Relaxed structures: P63/mmc AgCoO2(10-12) on I-42d CuInSe2(101)

2 cells of AgCoO2(10-12) on 2 of CuInSe2(101), with [1-210] along [010]; the film is strained by +1.4% and −1.7% in the plane and +0.6% along its normal. The learned potential PET-MAD placed the film on the substrate, for up to three pairs of terminations. DFT then relaxed up to 6 Å on each side of the interface, with the rest of the substrate held and the rest of the film rigid, and the same atoms of each slab alone.

The interface (40 Ag, 40 Co, 20 Cu, 20 In, 80 O and 40 Se atoms), relaxed in r2SCAN+rVV10:
240
Lattice="5.7861 0 0 0 12.9748 0 0 0 64" pbc="T T F"
Se 1.609 2.059 7.746
Se 4.502 8.546 7.746
Cu 0.001 0.68 8.519
Cu 2.894 7.167 8.519
Cu 0.295 3.376 9.114
Cu 3.188 9.863 9.114
Se 1.304 5.729 9.293
Se 4.197 12.217 9.293
In 2.775 1.387 9.938
In 5.669 7.874 9.938
Se 4.431 3.284 10.752
Se 1.538 9.772 10.752
In 2.871 5.309 11.341
In 5.764 11.796 11.341
Se 1.455 0.802 12.143
Se 4.348 7.289 12.143
Cu 0 2.654 12.636
Cu 2.893 9.141 12.636
Se 1.272 4.598 13.283
Se 4.165 11.085 13.283
Cu 2.893 0.055 13.93
Cu 0 6.542 13.93
Se 4.34 1.922 14.421
Se 1.446 8.409 14.421
In 2.893 3.944 15.225
In 0 10.431 15.225
Se 4.514 5.888 15.872
Se 1.621 12.376 15.872
In 0 1.345 16.52
In 2.893 7.833 16.52
Se 1.446 3.368 17.323
Se 4.34 9.855 17.323
Cu 0 5.234 17.814
Cu 2.893 11.721 17.814
Se 4.165 0.691 18.462
Se 1.272 7.178 18.462
Cu 2.893 2.635 19.109
Cu 0 9.123 19.109
Se 4.34 4.502 19.6
Se 1.446 10.989 19.6
In 0 0.037 20.404
In 2.893 6.524 20.404
Se 1.621 1.981 21.051
Se 4.514 8.469 21.051
In 0 3.926 21.698
In 2.893 10.413 21.698
Se 1.446 5.948 22.502
Se 4.34 12.435 22.502
Cu 2.893 1.327 22.993
Cu 0 7.814 22.993
Se 4.165 3.271 23.641
Se 1.272 9.759 23.641
Cu 2.893 5.216 24.288
Cu 0 11.703 24.288
Se 1.446 0.595 24.779
Se 4.34 7.082 24.779
In 0 2.617 25.583
In 2.893 9.104 25.583
Se 1.621 4.561 26.23
Se 4.514 11.049 26.23
In 2.893 0.018 26.877
In 0 6.506 26.877
Se 4.317 2.064 27.647
Se 1.446 8.515 27.692
Cu 2.917 3.963 28.187
Cu 0.046 10.414 28.17
Se 4.204 5.891 28.846
Se 1.325 12.347 28.825
Cu 5.746 1.268 29.378
Cu 2.87 7.799 29.515
Se 1.427 3.128 29.884
Se 4.314 9.692 29.964
In 0.248 5.296 30.669
In 3.026 11.771 30.803
Se 4.644 0.708 31.413
Se 1.454 7.45 31.489
In 2.961 2.542 31.898
Se 4.139 4.79 32.373
In 4.662 8.752 32.363
Se 1.13 11.894 32.592
O 1.373 10.316 33.5
O 4.244 10.532 33.51
Ag 2.859 6.894 33.765
O 2.777 2.519 34.026
Ag 5.689 6.875 34.031
O 5.728 2.562 34.1
Co 4.284 3.717 34.499
Co 1.332 3.638 34.6
Co 5.686 9.943 34.634
Co 2.828 9.97 34.616
Ag 2.793 0.432 34.691
Ag 5.67 0.518 34.727
O 5.725 4.844 35.008
O 2.791 4.859 34.983
O 1.365 9.407 35.714
O 4.252 9.443 35.73
O 2.805 11.482 35.702
O 5.702 11.509 35.702
O 1.376 3.301 36.397
O 4.251 3.287 36.363
Ag 1.38 7.469 36.402
Ag 4.242 7.469 36.39
Co 5.701 4.448 36.84
Co 2.814 4.455 36.822
Co 1.36 10.933 36.835
Co 4.256 10.944 36.836
Ag 1.362 1.317 37.115
Ag 4.251 1.333 37.121
O 1.363 5.601 37.266
O 4.258 5.595 37.268
O 2.81 10.345 37.929
O 5.7 10.348 37.927
O 1.364 12.4 38.025
O 4.254 12.412 38.03
O 2.811 4.14 38.714
O 5.701 4.14 38.719
Ag 2.812 8.408 38.722
Ag 5.701 8.406 38.714
Co 1.362 5.315 39.132
Co 4.255 5.315 39.132
Co 2.809 11.801 39.128
Co 5.702 11.801 39.128
Ag 2.812 2.222 39.511
Ag 5.705 2.222 39.511
O 2.809 6.486 39.545
O 5.702 6.486 39.545
O 1.363 11.231 40.243
O 4.256 11.231 40.243
O 2.809 0.305 40.319
O 5.702 0.305 40.319
O 1.363 5.051 41.022
O 4.256 5.051 41.022
Ag 1.365 9.31 41.037
Ag 4.258 9.31 41.037
Co 2.809 6.224 41.436
Co 5.702 6.224 41.436
Co 1.363 12.71 41.433
Co 4.256 12.71 41.433
Ag 1.365 3.131 41.816
Ag 4.258 3.131 41.816
O 1.362 7.395 41.849
O 4.255 7.395 41.849
O 2.81 12.14 42.547
O 5.703 12.14 42.547
O 1.363 1.214 42.623
O 4.256 1.214 42.623
O 2.81 5.96 43.327
O 5.703 5.96 43.327
Ag 2.812 10.219 43.342
Ag 5.705 10.219 43.342
Co 2.809 0.644 43.737
Co 5.702 0.644 43.737
Co 1.362 7.133 43.74
Co 4.255 7.133 43.74
Ag 2.812 4.04 44.12
Ag 5.705 4.04 44.12
O 2.809 8.304 44.154
O 5.702 8.304 44.154
O 1.363 0.074 44.851
O 4.256 0.074 44.851
O 2.809 2.123 44.927
O 5.702 2.123 44.927
O 1.363 6.869 45.631
O 4.256 6.869 45.631
Ag 1.365 11.127 45.646
Ag 4.258 11.127 45.646
Co 1.363 1.553 46.041
Co 4.256 1.553 46.041
Co 2.809 8.042 46.045
Co 5.702 8.042 46.045
Ag 1.365 4.949 46.424
Ag 4.258 4.949 46.424
O 1.362 9.213 46.458
O 4.255 9.213 46.458
O 2.81 0.983 47.156
O 5.703 0.983 47.156
O 1.363 3.032 47.232
O 4.256 3.032 47.232
O 2.81 7.778 47.935
O 5.703 7.778 47.935
Ag 2.812 12.036 47.95
Ag 5.705 12.036 47.95
Co 2.809 2.462 48.346
Co 5.702 2.462 48.346
Co 1.362 8.951 48.349
Co 4.255 8.951 48.349
Ag 2.812 5.858 48.729
Ag 5.705 5.858 48.729
O 2.809 10.122 48.762
O 5.702 10.122 48.762
O 1.363 1.892 49.46
O 4.256 1.892 49.46
O 2.809 3.941 49.536
O 5.702 3.941 49.536
O 1.363 8.687 50.239
O 4.256 8.687 50.239
Ag 1.365 12.945 50.255
Ag 4.258 12.945 50.255
Co 1.363 3.37 50.65
Co 4.256 3.37 50.65
Co 2.809 9.859 50.653
Co 5.702 9.859 50.653
Ag 1.367 6.768 51.04
Ag 4.26 6.768 51.04
O 1.363 11.024 51.069
O 4.256 11.024 51.069
O 2.811 2.783 51.744
O 5.704 2.783 51.744
O 1.365 4.834 51.844
O 4.258 4.834 51.844
O 2.811 9.565 52.533
O 5.704 9.565 52.533
Ag 2.81 0.886 52.593
Ag 5.703 0.886 52.593
Co 2.811 4.257 52.94
Co 5.704 4.257 52.94
Co 1.361 10.724 52.953
Co 4.254 10.724 52.953
Ag 2.815 7.651 53.348
Ag 5.708 7.651 53.348
O 2.809 11.886 53.333
O 5.702 11.886 53.333
O 1.366 3.688 54.057
O 4.259 3.688 54.057
O 2.814 5.721 54.095
O 5.707 5.721 54.095
O 1.361 10.498 54.846
O 4.254 10.498 54.846
Ag 1.364 1.779 54.946
Ag 4.257 1.779 54.946
Co 1.367 5.111 55.248
Co 4.26 5.111 55.248
Co 2.807 11.729 55.162
Co 5.7 11.729 55.162
Ag 1.375 8.39 55.636
Ag 4.268 8.39 55.636
O 1.36 12.8 55.605
O 4.253 12.8 55.605
O 2.813 4.714 56.246
O 5.706 4.714 56.246

The strained slab of P63/mmc AgCoO2(10-12) alone (40 Ag, 40 Co and 80 O atoms), relaxed in r2SCAN+rVV10:
160
Lattice="5.7861 0 0 0 12.9748 0 0 0 35.84" pbc="T T F"
O 1.375 10.267 6.518
O 4.268 10.267 6.518
Ag 2.822 6.962 7.231
Ag 5.715 6.962 7.231
O 2.822 2.456 7.257
O 5.715 2.456 7.257
Co 2.822 9.997 7.556
Co 5.715 9.997 7.556
Co 1.375 3.556 7.653
Co 4.269 3.556 7.653
Ag 2.822 0.459 7.839
Ag 5.715 0.459 7.839
O 2.822 4.806 7.952
O 5.715 4.806 7.952
O 1.375 9.473 8.744
O 4.268 9.473 8.744
O 2.822 11.497 8.716
O 5.715 11.497 8.716
O 1.375 3.362 9.462
O 4.268 3.362 9.462
Ag 1.376 7.583 9.532
Ag 4.269 7.583 9.532
Co 2.822 4.521 9.852
Co 5.715 4.521 9.852
Co 1.376 10.964 9.857
Co 4.269 10.964 9.857
Ag 1.376 1.373 10.184
Ag 4.269 1.373 10.184
O 1.375 5.669 10.29
O 4.268 5.669 10.29
O 2.822 10.396 10.965
O 5.715 10.396 10.965
O 1.376 12.447 11.06
O 4.269 12.447 11.06
O 2.822 4.203 11.735
O 5.715 4.203 11.735
Ag 2.823 8.478 11.793
Ag 5.716 8.478 11.793
Co 1.375 5.369 12.164
Co 4.268 5.369 12.164
Co 2.822 11.855 12.161
Co 5.715 11.855 12.161
Ag 2.825 2.276 12.544
Ag 5.718 2.276 12.544
O 2.822 6.54 12.577
O 5.715 6.54 12.577
O 1.376 11.285 13.275
O 4.269 11.285 13.275
O 2.822 0.359 13.351
O 5.715 0.359 13.351
O 1.376 5.105 14.055
O 4.269 5.105 14.055
Ag 1.378 9.364 14.07
Ag 4.271 9.364 14.07
Co 2.822 6.278 14.469
Co 5.715 6.278 14.469
Co 1.376 12.764 14.465
Co 4.269 12.764 14.465
Ag 1.378 3.185 14.848
Ag 4.271 3.185 14.848
O 1.375 7.449 14.882
O 4.268 7.449 14.882
O 2.823 12.194 15.579
O 5.716 12.194 15.579
O 1.376 1.268 15.656
O 4.269 1.268 15.656
O 2.823 6.014 16.359
O 5.716 6.014 16.359
Ag 2.825 10.273 16.374
Ag 5.718 10.273 16.374
Co 2.822 0.698 16.769
Co 5.715 0.698 16.769
Co 1.375 7.187 16.773
Co 4.268 7.187 16.773
Ag 2.825 4.094 17.152
Ag 5.718 4.094 17.152
O 2.822 8.358 17.186
O 5.715 8.358 17.186
O 1.376 0.128 17.884
O 4.269 0.128 17.884
O 2.822 2.177 17.96
O 5.715 2.177 17.96
O 1.376 6.923 18.663
O 4.269 6.923 18.663
Ag 1.378 11.181 18.679
Ag 4.271 11.181 18.679
Co 1.376 1.607 19.074
Co 4.269 1.607 19.074
Co 2.822 8.096 19.077
Co 5.715 8.096 19.077
Ag 1.378 5.003 19.457
Ag 4.271 5.003 19.457
O 1.375 9.267 19.49
O 4.268 9.267 19.49
O 2.823 1.037 20.188
O 5.716 1.037 20.188
O 1.376 3.086 20.264
O 4.269 3.086 20.264
O 2.823 7.832 20.968
O 5.716 7.832 20.968
Ag 2.825 12.09 20.983
Ag 5.718 12.09 20.983
Co 2.822 2.516 21.378
Co 5.715 2.516 21.378
Co 1.375 9.005 21.381
Co 4.268 9.005 21.381
Ag 2.825 5.912 21.761
Ag 5.718 5.912 21.761
O 2.822 10.176 21.795
O 5.715 10.176 21.795
O 1.376 1.946 22.492
O 4.269 1.946 22.492
O 2.822 3.995 22.569
O 5.715 3.995 22.569
Ag 1.378 0.024 23.287
Ag 4.271 0.024 23.287
O 1.376 8.741 23.272
O 4.269 8.741 23.272
Co 1.376 3.425 23.682
Co 4.269 3.425 23.682
Co 2.822 9.914 23.686
Co 5.715 9.914 23.686
Ag 1.38 6.822 24.072
Ag 4.273 6.822 24.072
O 1.376 11.078 24.101
O 4.269 11.078 24.101
O 2.824 2.837 24.776
O 5.717 2.837 24.776
O 1.378 4.888 24.877
O 4.271 4.888 24.877
Ag 2.823 0.94 25.625
Ag 5.716 0.94 25.625
O 2.823 9.619 25.566
O 5.716 9.619 25.566
Co 2.824 4.311 25.973
Co 5.717 4.311 25.973
Co 1.374 10.778 25.985
Co 4.267 10.778 25.985
Ag 2.828 7.705 26.381
Ag 5.721 7.705 26.381
O 2.822 11.94 26.366
O 5.715 11.94 26.366
O 1.379 3.743 27.09
O 4.272 3.743 27.09
O 2.827 5.775 27.128
O 5.72 5.775 27.128
O 1.374 10.552 27.879
O 4.267 10.552 27.879
Ag 1.377 1.833 27.978
Ag 4.27 1.833 27.978
Co 2.82 11.783 28.194
Co 5.713 11.783 28.194
Co 1.38 5.165 28.281
Co 4.273 5.165 28.281
O 1.373 12.854 28.638
O 4.266 12.854 28.638
Ag 1.388 8.444 28.669
Ag 4.281 8.444 28.669
O 2.826 4.768 29.279
O 5.719 4.768 29.279

The interface (40 Ag, 40 Co, 20 Cu, 20 In, 80 O and 40 Se atoms), relaxed in r2SCAN+rVV10:
240
Lattice="5.7861 0 0 0 12.9748 0 0 0 64" pbc="T T F"
Se 1.385 5.8 7.564
Se 4.278 12.288 7.564
Se 4.601 3.359 8.732
Se 1.708 9.846 8.732
In 3.33 1.174 8.94
In 0.437 7.661 8.94
In 2.916 5.156 9.506
In 0.023 11.643 9.506
Se 1.32 0.78 10.467
Se 4.214 7.267 10.467
Cu 5.642 2.715 10.789
Cu 2.749 9.202 10.789
Se 1.292 4.567 11.501
Se 4.185 11.055 11.501
Cu 2.911 0.029 12.13
Cu 0.018 6.517 12.13
Se 4.328 1.921 12.658
Se 1.435 8.408 12.658
In 2.893 3.944 13.453
In 0 10.431 13.453
Se 4.514 5.888 14.1
Se 1.621 12.376 14.1
In 0 1.345 14.747
In 2.893 7.833 14.747
Se 1.446 3.368 15.551
Se 4.34 9.855 15.551
Cu 0 5.234 16.042
Cu 2.893 11.721 16.042
Se 4.165 0.691 16.689
Se 1.272 7.178 16.689
Cu 2.893 2.635 17.337
Cu 0 9.123 17.337
Se 4.34 4.502 17.828
Se 1.446 10.989 17.828
In 0 0.037 18.631
In 2.893 6.524 18.631
Se 1.621 1.981 19.279
Se 4.514 8.469 19.279
In 0 3.926 19.926
In 2.893 10.413 19.926
Se 1.446 5.948 20.73
Se 4.34 12.435 20.73
Cu 2.893 1.327 21.221
Cu 0 7.814 21.221
Se 4.165 3.271 21.868
Se 1.272 9.759 21.868
Cu 2.893 5.216 22.516
Cu 0 11.703 22.516
Se 1.446 0.595 23.006
Se 4.34 7.082 23.006
In 0 2.617 23.81
In 2.893 9.104 23.81
Se 1.621 4.561 24.458
Se 4.514 11.049 24.458
In 2.893 0.018 25.105
In 0 6.506 25.105
Se 4.34 2.041 25.909
Se 1.446 8.528 25.909
Cu 2.893 3.907 26.4
Cu 0 10.395 26.4
Se 4.165 5.851 27.047
Se 1.272 12.339 27.047
Cu 5.77 1.288 27.689
Cu 2.814 7.743 27.793
Se 1.399 3.189 28.103
Se 4.347 9.599 28.161
In 0.057 5.263 28.955
In 2.857 11.564 28.957
Se 4.375 0.636 29.542
Se 1.67 7.106 29.852
In 2.907 2.699 30.152
In 5.696 9.024 30.348
Se 4.386 4.62 31.009
Cu 0.226 0.116 31.089
Se 1.397 11.096 31.061
Cu 2.999 6.433 31.878
Se 1.213 2.021 32.018
Se 4.196 8.429 32.319
Cu 0.346 4.082 32.765
Cu 2.697 10.098 32.843
O 0.23 5.713 33.621
O 3.07 5.658 33.641
Ag 4.718 2.364 34.243
Ag 1.865 2.411 34.42
O 1.798 10.897 34.391
O 4.665 10.965 34.379
Co 4.528 5.403 34.74
Co 1.647 5.374 34.755
Co 0.312 12.039 34.8
Co 3.233 12.043 34.831
Ag 4.659 8.875 34.949
Ag 1.733 8.83 35.007
O 1.776 0.272 35.184
O 4.666 0.289 35.152
O 0.2 4.889 35.906
O 3.123 4.888 35.91
O 1.694 6.906 35.882
O 4.596 6.924 35.891
O 0.309 11.755 36.611
O 3.208 11.756 36.63
Ag 0.285 2.985 36.676
Ag 3.217 2.992 36.692
Co 0.251 6.381 37.026
Co 3.151 6.384 37.027
Co 1.752 12.905 37.038
Co 4.649 12.916 37.037
Ag 0.287 9.764 37.336
Ag 3.195 9.762 37.337
O 0.306 1.084 37.47
O 3.196 1.084 37.469
O 1.709 5.813 38.135
O 4.601 5.815 38.137
O 0.282 7.864 38.227
O 3.172 7.865 38.226
O 1.734 12.593 38.922
O 4.629 12.593 38.912
Ag 1.73 3.891 38.953
Ag 4.626 3.895 38.963
Co 0.284 0.788 39.337
Co 3.177 0.788 39.337
Co 1.731 7.274 39.334
Co 4.624 7.274 39.334
Ag 1.734 10.67 39.717
Ag 4.627 10.67 39.717
O 1.73 1.959 39.75
O 4.624 1.959 39.75
O 0.285 6.704 40.448
O 3.178 6.704 40.448
O 1.731 8.753 40.524
O 4.624 8.753 40.524
O 0.285 0.524 41.227
O 3.178 0.524 41.227
Ag 0.287 4.783 41.243
Ag 3.18 4.783 41.243
Co 1.731 1.697 41.641
Co 4.624 1.697 41.641
Co 0.285 8.183 41.638
Co 3.178 8.183 41.638
Ag 0.287 11.579 42.021
Ag 3.18 11.579 42.021
O 0.284 2.868 42.054
O 3.177 2.868 42.054
O 1.731 7.613 42.752
O 4.625 7.613 42.752
O 0.285 9.662 42.828
O 3.178 9.662 42.828
O 1.732 1.433 43.532
O 4.625 1.433 43.532
Ag 1.734 5.692 43.547
Ag 4.627 5.692 43.547
Co 0.284 2.606 43.946
Co 3.177 2.606 43.946
Co 1.731 9.092 43.942
Co 4.624 9.092 43.942
Ag 1.734 12.488 44.325
Ag 4.627 12.488 44.325
O 1.73 3.777 44.359
O 4.624 3.777 44.359
O 0.285 8.522 45.056
O 3.178 8.522 45.056
O 1.731 10.571 45.133
O 4.624 10.571 45.133
O 0.285 2.342 45.836
O 3.178 2.342 45.836
Ag 0.287 6.6 45.851
Ag 3.18 6.6 45.851
Co 1.731 3.515 46.25
Co 4.624 3.515 46.25
Co 0.285 10.001 46.246
Co 3.178 10.001 46.246
Ag 0.287 0.422 46.63
Ag 3.18 0.422 46.63
O 0.284 4.686 46.663
O 3.177 4.686 46.663
O 1.731 9.431 47.361
O 4.625 9.431 47.361
O 0.285 11.48 47.437
O 3.178 11.48 47.437
O 1.732 3.251 48.14
O 4.625 3.251 48.14
Ag 1.734 7.509 48.156
Ag 4.627 7.509 48.156
Co 0.284 4.424 48.554
Co 3.177 4.424 48.554
Co 1.731 10.909 48.551
Co 4.624 10.909 48.551
Ag 1.734 1.331 48.934
Ag 4.627 1.331 48.934
O 1.73 5.595 48.967
O 4.624 5.595 48.967
O 0.285 10.34 49.665
O 3.178 10.34 49.665
O 1.731 12.389 49.741
O 4.624 12.389 49.741
O 0.285 4.16 50.445
O 3.178 4.16 50.445
Ag 0.287 8.418 50.46
Ag 3.18 8.418 50.46
Co 1.731 5.332 50.858
Co 4.624 5.332 50.858
Co 0.285 11.818 50.855
Co 3.178 11.818 50.855
Ag 0.289 2.241 51.245
Ag 3.182 2.241 51.245
O 0.285 6.497 51.274
O 3.178 6.497 51.274
O 1.733 11.231 51.949
O 4.626 11.231 51.949
O 0.287 0.307 52.049
O 3.18 0.307 52.049
O 1.732 5.038 52.738
O 4.625 5.038 52.738
Ag 1.732 9.334 52.798
Ag 4.625 9.334 52.798
Co 1.733 12.705 53.145
Co 4.626 12.705 53.145
Co 0.283 6.197 53.158
Co 3.176 6.197 53.158
O 1.731 7.359 53.538
O 4.624 7.359 53.538
Ag 1.737 3.124 53.553
Ag 4.63 3.124 53.553
O 1.735 1.194 54.301
O 4.628 1.194 54.301
O 0.288 12.136 54.262
O 3.181 12.136 54.262
O 0.283 5.971 55.051
O 3.176 5.971 55.051
Ag 0.286 10.227 55.151
Ag 3.179 10.227 55.151
Co 1.729 7.202 55.367
Co 4.622 7.202 55.367
Co 0.288 0.584 55.454
Co 3.181 0.584 55.454
Ag 0.297 3.863 55.841
Ag 3.19 3.863 55.841
O 0.282 8.273 55.81
O 3.175 8.273 55.81
O 1.735 0.187 56.452
O 4.628 0.187 56.452

The interface (40 Ag, 40 Co, 20 Cu, 20 In, 80 O and 40 Se atoms), relaxed in r2SCAN+rVV10:
240
Lattice="5.7861 0 0 0 12.9748 0 0 0 64" pbc="T T F"
Se 1.609 2.059 7.076
Se 4.502 8.546 7.076
Cu 0.001 0.68 7.85
Cu 2.894 7.167 7.85
Cu 0.295 3.376 8.445
Cu 3.188 9.863 8.445
Se 1.304 5.729 8.624
Se 4.197 12.217 8.624
In 2.775 1.387 9.268
In 5.669 7.874 9.268
Se 4.431 3.284 10.083
Se 1.538 9.772 10.083
In 2.871 5.309 10.672
In 5.764 11.796 10.672
Se 1.455 0.802 11.474
Se 4.348 7.289 11.474
Cu 0 2.654 11.966
Cu 2.893 9.141 11.966
Se 1.272 4.598 12.614
Se 4.165 11.085 12.614
Cu 2.893 0.055 13.261
Cu 0 6.542 13.261
Se 4.34 1.922 13.752
Se 1.446 8.409 13.752
In 2.893 3.944 14.556
In 0 10.431 14.556
Se 4.514 5.888 15.203
Se 1.621 12.376 15.203
In 0 1.345 15.851
In 2.893 7.833 15.851
Se 1.446 3.368 16.654
Se 4.34 9.855 16.654
Cu 0 5.234 17.145
Cu 2.893 11.721 17.145
Se 4.165 0.691 17.793
Se 1.272 7.178 17.793
Cu 2.893 2.635 18.44
Cu 0 9.123 18.44
Se 4.34 4.502 18.931
Se 1.446 10.989 18.931
In 0 0.037 19.735
In 2.893 6.524 19.735
Se 1.621 1.981 20.382
Se 4.514 8.469 20.382
In 0 3.926 21.029
In 2.893 10.413 21.029
Se 1.446 5.948 21.833
Se 4.34 12.435 21.833
Cu 2.893 1.327 22.324
Cu 0 7.814 22.324
Se 4.165 3.271 22.971
Se 1.272 9.759 22.971
Cu 2.893 5.216 23.619
Cu 0 11.703 23.619
Se 1.446 0.595 24.11
Se 4.34 7.082 24.11
In 0 2.617 24.913
In 2.893 9.104 24.913
Se 1.621 4.561 25.561
Se 4.514 11.049 25.561
In 2.893 0.018 26.208
In 0 6.506 26.208
Se 4.386 1.989 27.028
Se 1.393 8.588 26.971
Cu 2.834 3.766 27.504
Cu 5.725 10.448 27.587
Se 4.058 5.817 27.952
Se 1.33 12.287 28.25
Cu 3.009 7.854 28.599
Cu 5.722 1.191 28.898
Se 1.552 2.936 29.356
Se 4.26 9.716 29.382
In 0.076 5.009 29.64
Se 1.425 7.195 30.302
In 2.837 11.706 30.408
Se 4.561 0.575 30.879
In 0.102 9.234 31.349
Se 4.234 4.482 31.521
In 2.708 2.259 31.851
Ag 2.956 6.506 32.367
Ag 0.004 6.235 32.534
Se 1.33 11.157 32.533
O 2.856 8.411 33.32
O 5.669 8.367 33.272
O 1.243 3.647 34.044
O 4.159 3.602 34.158
Co 1.394 9.053 34.288
Co 2.7 2.501 34.45
Co 4.229 8.955 34.366
Co 5.6 2.537 34.536
O 1.261 1.359 34.838
Ag 1.373 5.601 34.771
Ag 4.211 5.608 34.769
O 4.165 1.325 34.856
O 2.808 9.658 35.407
O 5.705 9.677 35.382
O 1.348 7.606 35.526
O 4.251 7.592 35.575
Ag 2.782 11.635 36.121
Ag 5.674 11.634 36.121
O 2.745 2.835 36.337
O 5.639 2.83 36.323
Co 2.787 8.197 36.646
Co 5.692 8.209 36.637
Co 1.306 1.671 36.695
Co 4.188 1.669 36.694
O 2.752 0.51 37.105
O 5.646 0.507 37.103
Ag 2.772 4.793 37.078
Ag 5.666 4.81 37.056
O 1.342 8.788 37.74
O 4.232 8.789 37.745
O 2.773 6.739 37.861
O 5.67 6.747 37.858
Ag 1.33 10.735 38.511
Ag 4.223 10.734 38.514
O 1.317 1.993 38.571
O 4.215 1.994 38.574
Co 2.769 0.83 38.97
Co 5.662 0.83 38.97
Co 1.323 7.319 38.966
Co 4.216 7.319 38.966
Ag 1.326 3.923 39.349
Ag 4.219 3.923 39.349
O 1.323 12.634 39.383
O 4.216 12.634 39.383
O 2.77 7.889 40.081
O 5.663 7.889 40.081
O 1.323 5.84 40.157
O 4.216 5.84 40.157
O 2.77 1.094 40.86
O 5.663 1.094 40.86
Ag 2.772 9.811 40.876
Ag 5.665 9.811 40.876
Co 2.77 6.41 41.271
Co 5.663 6.41 41.271
Co 1.323 12.896 41.274
Co 4.216 12.896 41.274
Ag 2.772 3.014 41.654
Ag 5.665 3.014 41.654
O 2.769 11.725 41.687
O 5.662 11.725 41.687
O 1.324 6.98 42.385
O 4.217 6.98 42.385
O 2.77 4.931 42.461
O 5.663 4.931 42.461
O 1.324 0.185 43.165
O 4.217 0.185 43.165
Ag 1.326 8.902 43.18
Ag 4.219 8.902 43.18
Co 1.323 5.501 43.575
Co 4.216 5.501 43.575
Co 2.769 11.987 43.578
Co 5.662 11.987 43.578
Ag 1.326 2.105 43.958
Ag 4.219 2.105 43.958
O 1.323 10.816 43.992
O 4.216 10.816 43.992
O 2.77 6.071 44.689
O 5.663 6.071 44.689
O 1.323 4.022 44.766
O 4.216 4.022 44.766
Ag 2.772 7.993 45.484
Ag 5.665 7.993 45.484
O 2.77 12.251 45.469
O 5.663 12.251 45.469
Co 2.77 4.593 45.879
Co 5.663 4.593 45.879
Co 1.323 11.078 45.883
Co 4.216 11.078 45.883
Ag 2.772 1.196 46.263
Ag 5.665 1.196 46.263
O 2.769 9.907 46.296
O 5.662 9.907 46.296
O 1.324 5.162 46.994
O 4.217 5.162 46.994
O 2.77 3.113 47.07
O 5.663 3.113 47.07
Ag 1.326 7.084 47.788
Ag 4.219 7.084 47.788
O 1.324 11.342 47.773
O 4.217 11.342 47.773
Co 1.323 3.684 48.184
Co 4.216 3.684 48.184
Co 2.769 10.169 48.187
Co 5.662 10.169 48.187
Ag 1.326 0.288 48.567
Ag 4.219 0.288 48.567
O 1.323 8.998 48.6
O 4.216 8.998 48.6
O 2.77 4.254 49.298
O 5.663 4.254 49.298
O 1.323 2.205 49.374
O 4.216 2.205 49.374
Ag 2.772 6.175 50.093
Ag 5.665 6.175 50.093
O 2.77 10.433 50.078
O 5.663 10.433 50.078
Co 2.77 2.775 50.488
Co 5.663 2.775 50.488
Co 1.323 9.261 50.491
Co 4.216 9.261 50.491
O 2.771 8.096 50.883
O 5.663 8.096 50.883
Ag 2.773 12.341 50.913
Ag 5.666 12.341 50.913
O 1.325 3.359 51.589
O 4.218 3.359 51.589
O 2.772 1.313 51.693
O 5.665 1.313 51.693
Ag 1.324 5.27 52.41
Ag 4.217 5.27 52.41
O 1.325 9.555 52.372
O 4.218 9.555 52.372
Co 1.324 1.892 52.789
Co 4.217 1.892 52.789
Co 2.769 8.395 52.778
Co 5.662 8.395 52.778
O 1.324 7.232 53.164
O 4.217 7.232 53.164
Ag 1.327 11.437 53.249
Ag 4.22 11.437 53.249
O 2.772 2.488 53.894
O 5.665 2.488 53.894
O 1.327 0.412 53.98
O 4.22 0.412 53.98
O 2.769 8.665 54.622
O 5.662 8.665 54.622
Ag 2.771 4.475 54.764
Ag 5.664 4.475 54.764
Co 1.322 7.487 54.981
Co 4.215 7.487 54.981
Co 2.773 1.048 55.073
Co 5.666 1.048 55.073
O 2.768 6.425 55.478
O 5.661 6.425 55.478
O 1.327 1.429 56.148
O 4.22 1.429 56.148
Ag 1.328 3.422 56.932
Ag 4.221 3.422 56.932
